Relaxed structures: Fm-3m Li2S(111) on F-43m CdS(111)B

4 cells of Li2S(111) on 4 of CdS(111)B, with [1-10] along [10-1]; the film is strained by +3.6% and +3.6% in the plane and −1.3% along its normal. The learned potential PET-MAD placed the film on the substrate, for up to three pairs of terminations. DFT then relaxed up to 6 Å on each side of the interface, with the rest of the substrate held and the rest of the film rigid, and the same atoms of each slab alone.

The interface (28 Cd, 48 Li and 52 S atoms), relaxed in r2SCAN+rVV10:
128
Lattice="8.2902 0 0 4.1451 7.1795 0 0 0 53.76" pbc="T T F"
Cd 8.303 2.574 6.669
Cd 6.391 5.914 6.668
Cd 10.241 5.922 6.671
S 0.025 0.014 6.799
S 4.167 0.237 6.766
S 2.272 3.5 6.759
S 6.047 3.499 6.755
Cd 4.156 0.038 9.295
Cd 2.108 3.583 9.288
Cd 6.196 3.582 9.285
Cd 0.013 0.009 9.37
S 8.297 4.792 10.143
S 2.083 1.206 10.185
S 6.23 1.205 10.184
S 4.154 4.795 10.184
Cd 2.072 1.197 12.703
Cd 6.218 1.197 12.703
Cd 4.145 4.786 12.703
Cd 8.29 4.786 12.703
S 4.145 2.393 13.549
S 8.29 2.393 13.549
S 6.218 5.983 13.549
S 10.363 5.983 13.549
Cd 4.145 2.393 16.088
Cd 8.29 2.393 16.088
Cd 6.218 5.983 16.088
Cd 10.363 5.983 16.088
S 0 0 16.934
S 4.145 0 16.934
S 2.073 3.59 16.934
S 6.218 3.59 16.934
Cd 0 0 19.472
Cd 4.145 0 19.472
Cd 2.073 3.59 19.472
Cd 6.218 3.59 19.472
S 2.072 1.197 20.318
S 6.218 1.197 20.318
S 4.145 4.786 20.318
S 8.29 4.786 20.318
Cd 2.072 1.197 22.857
Cd 6.218 1.197 22.857
Cd 4.145 4.786 22.857
Cd 8.29 4.786 22.857
S 8.288 2.395 23.643
S 6.218 5.98 23.643
S 10.358 5.981 23.642
S 4.144 2.392 23.791
Cd 8.288 2.31 26.157
Cd 6.145 6.021 26.157
Cd 10.422 6.018 26.157
Cd 4.145 2.393 26.369
S 6.297 3.635 27.102
S 10.277 3.631 27.097
S 8.282 7.084 27.099
S 12.427 7.174 27.055
Cd 8.287 4.781 28.612
Li 12.417 7.169 29.399
Li 4.108 0.234 29.52
Li 2.261 3.445 29.518
Li 5.99 3.462 29.519
S 8.269 2.481 30.335
S 6.279 5.923 30.336
S 10.246 5.917 30.331
S 4.124 2.382 30.483
Li 2.054 1.188 31.178
Li 6.184 1.188 31.171
Li 4.121 4.764 31.173
Li 8.258 4.771 31.349
Li 8.264 2.39 32.822
Li 6.198 5.966 32.823
Li 10.324 5.963 32.821
Li 4.119 2.38 32.868
S 2.033 1.176 33.62
S 6.203 1.175 33.617
S 4.117 4.788 33.617
S 8.262 4.773 33.679
Li 6.189 3.576 34.431
Li 10.334 3.576 34.431
Li 8.262 7.166 34.431
Li 12.407 7.166 34.431
Li 2.044 1.183 36.074
Li 6.189 1.183 36.074
Li 4.117 4.772 36.074
Li 8.262 4.772 36.074
S 6.189 3.576 36.865
S 10.335 3.576 36.865
S 8.262 7.166 36.865
S 12.407 7.166 36.865
Li 4.117 2.379 37.656
Li 8.262 2.379 37.656
Li 6.189 5.969 37.656
Li 10.334 5.969 37.656
Li 6.189 3.576 39.3
Li 10.334 3.576 39.3
Li 8.262 7.166 39.3
Li 12.407 7.166 39.3
S 4.117 2.379 40.091
S 8.262 2.379 40.091
S 6.189 5.969 40.091
S 10.335 5.969 40.091
Li 2.044 1.183 40.882
Li 6.189 1.183 40.882
Li 4.117 4.772 40.882
Li 8.262 4.772 40.882
Li 4.117 2.379 42.525
Li 8.262 2.379 42.525
Li 6.189 5.969 42.525
Li 10.334 5.969 42.525
S 2.045 1.183 43.301
S 6.19 1.183 43.301
S 4.117 4.773 43.301
S 8.262 4.773 43.301
Li 6.19 3.575 44.105
Li 10.335 3.575 44.105
Li 8.262 7.165 44.105
Li 12.407 7.165 44.105
Li 2.047 1.186 45.725
Li 6.192 1.186 45.725
Li 4.12 4.776 45.725
Li 8.265 4.776 45.725
S 6.192 3.577 46.544
S 10.337 3.577 46.544
S 8.264 7.167 46.544
S 12.409 7.167 46.544
Li 4.119 2.382 47.142
Li 8.265 2.382 47.142
Li 6.192 5.971 47.142
Li 10.337 5.971 47.142

The strained slab of Fm-3m Li2S(111) alone (48 Li and 24 S atoms), relaxed in r2SCAN+rVV10:
72
Lattice="8.2902 0 0 4.1451 7.1795 0 0 0 30.72" pbc="T T F"
Li 6.188 3.576 6.697
Li 10.333 3.576 6.697
Li 8.261 7.166 6.697
Li 12.406 7.166 6.697
S 4.118 2.38 7.293
S 8.263 2.38 7.293
S 6.19 5.97 7.293
S 10.335 5.97 7.293
Li 2.046 1.184 8.113
Li 6.191 1.184 8.113
Li 4.118 4.774 8.113
Li 8.263 4.774 8.113
Li 4.116 2.38 9.732
Li 8.261 2.38 9.732
Li 6.189 5.97 9.732
Li 10.334 5.97 9.732
S 2.045 1.183 10.536
S 6.19 1.183 10.536
S 4.117 4.773 10.536
S 8.263 4.773 10.536
Li 6.189 3.577 11.312
Li 10.335 3.577 11.312
Li 8.262 7.166 11.312
Li 12.407 7.166 11.312
Li 2.044 1.184 12.956
Li 6.189 1.184 12.956
Li 4.117 4.773 12.956
Li 8.262 4.773 12.956
S 6.19 3.577 13.747
S 10.335 3.577 13.747
S 8.262 7.167 13.747
S 12.407 7.167 13.747
Li 4.117 2.38 14.538
Li 8.262 2.38 14.538
Li 6.189 5.97 14.538
Li 10.335 5.97 14.538
Li 6.189 3.577 16.182
Li 10.335 3.577 16.182
Li 8.262 7.167 16.182
Li 12.407 7.167 16.182
S 4.117 2.38 16.973
S 8.262 2.38 16.973
S 6.19 5.97 16.973
S 10.335 5.97 16.973
Li 2.044 1.183 17.764
Li 6.189 1.183 17.764
Li 4.117 4.773 17.764
Li 8.262 4.773 17.764
Li 4.117 2.38 19.407
Li 8.262 2.38 19.407
Li 6.189 5.97 19.407
Li 10.335 5.97 19.407
S 2.045 1.184 20.183
S 6.19 1.184 20.183
S 4.117 4.774 20.183
S 8.262 4.774 20.183
Li 6.19 3.576 20.987
Li 10.335 3.576 20.987
Li 8.262 7.166 20.987
Li 12.407 7.166 20.987
Li 2.047 1.187 22.607
Li 6.192 1.187 22.607
Li 4.12 4.777 22.607
Li 8.265 4.777 22.607
S 6.192 3.578 23.425
S 10.337 3.578 23.425
S 8.264 7.168 23.425
S 12.409 7.168 23.425
Li 4.12 2.382 24.023
Li 8.265 2.382 24.023
Li 6.192 5.972 24.023
Li 10.337 5.972 24.023

The interface (28 Cd, 48 Li and 52 S atoms), relaxed in r2SCAN+rVV10:
128
Lattice="8.2902 0 0 4.1451 7.1795 0 0 0 56" pbc="T T F"
S 10.378 5.998 6.617
Cd 10.381 3.837 8.112
Cd 8.52 7.063 8.093
Cd 12.243 7.073 8.078
S 2.08 1.205 8.701
Cd 6.222 3.586 9.1
S 6.234 1.19 9.274
S 4.164 4.809 9.298
S 8.297 4.798 9.272
Cd 2.069 1.193 11.387
Cd 6.217 1.194 11.786
Cd 4.143 4.784 11.804
Cd 8.292 4.792 11.788
S 4.145 2.393 12.534
S 8.29 2.393 12.534
S 6.218 5.983 12.534
S 10.363 5.983 12.534
Cd 4.145 2.393 15.073
Cd 8.29 2.393 15.073
Cd 6.218 5.983 15.073
Cd 10.363 5.983 15.073
S 0 0 15.919
S 4.145 0 15.919
S 2.073 3.59 15.919
S 6.218 3.59 15.919
Cd 0 0 18.457
Cd 4.145 0 18.457
Cd 2.073 3.59 18.457
Cd 6.218 3.59 18.457
S 2.072 1.197 19.303
S 6.218 1.197 19.303
S 4.145 4.786 19.303
S 8.29 4.786 19.303
Cd 2.072 1.197 21.842
Cd 6.218 1.197 21.842
Cd 4.145 4.786 21.842
Cd 8.29 4.786 21.842
S 4.145 2.393 22.688
S 8.29 2.393 22.688
S 6.218 5.983 22.688
S 10.363 5.983 22.688
Cd 4.111 2.372 25.224
Cd 8.293 2.371 25.224
Cd 6.209 5.984 25.224
Cd 10.353 5.97 25.226
S 6.2 3.572 25.938
S 10.345 3.56 26.121
S 4.149 7.172 26.119
S 8.263 7.173 26.117
Cd 6.18 3.553 28.449
Cd 12.065 6.945 28.636
Cd 8.608 6.953 28.643
Cd 10.323 3.96 28.652
S 6.196 1.271 29.472
S 4.205 4.697 29.47
S 8.153 4.706 29.464
Li 6.161 1.169 31.928
Li 4.113 4.717 31.926
Li 8.206 4.716 31.924
Li 2.013 1.138 32.144
S 10.303 3.513 32.577
S 8.216 7.133 32.581
S 12.391 7.13 32.586
S 6.159 3.533 32.663
Li 4.118 2.354 33.429
Li 8.196 2.353 33.43
Li 6.157 5.886 33.431
Li 10.302 5.924 33.388
Li 10.301 3.524 35.046
Li 8.224 7.123 35.047
Li 12.379 7.122 35.049
Li 6.156 3.53 35.082
S 10.3 5.922 35.839
S 4.078 2.331 35.863
S 8.232 2.33 35.864
S 6.155 5.927 35.864
Li 2.009 1.135 36.65
Li 6.154 1.135 36.65
Li 4.082 4.725 36.65
Li 8.227 4.725 36.65
Li 4.082 2.332 38.294
Li 8.227 2.332 38.294
Li 6.154 5.922 38.294
Li 10.299 5.922 38.294
S 2.009 1.136 39.085
S 6.154 1.136 39.085
S 4.082 4.725 39.085
S 8.227 4.725 39.085
Li 6.154 3.529 39.876
Li 10.299 3.529 39.876
Li 8.227 7.118 39.876
Li 12.372 7.118 39.876
Li 2.009 1.136 41.519
Li 6.154 1.136 41.519
Li 4.082 4.725 41.519
Li 8.227 4.725 41.519
S 6.154 3.529 42.31
S 10.3 3.529 42.31
S 8.227 7.119 42.31
S 12.372 7.119 42.31
Li 4.082 2.332 43.101
Li 8.227 2.332 43.101
Li 6.154 5.922 43.101
Li 10.299 5.922 43.101
Li 6.154 3.529 44.745
Li 10.299 3.529 44.745
Li 8.227 7.119 44.745
Li 12.372 7.119 44.745
S 4.082 2.333 45.52
S 8.227 2.333 45.52
S 6.155 5.922 45.52
S 10.3 5.922 45.52
Li 2.01 1.135 46.324
Li 6.155 1.135 46.324
Li 4.082 4.724 46.324
Li 8.227 4.724 46.324
Li 4.085 2.336 47.944
Li 8.23 2.336 47.944
Li 6.157 5.925 47.944
Li 10.302 5.925 47.944
S 2.011 1.137 48.763
S 6.157 1.137 48.763
S 4.084 4.727 48.763
S 8.229 4.727 48.763
Li 6.157 3.531 49.361
Li 10.302 3.531 49.361
Li 8.229 7.121 49.361
Li 12.374 7.121 49.361
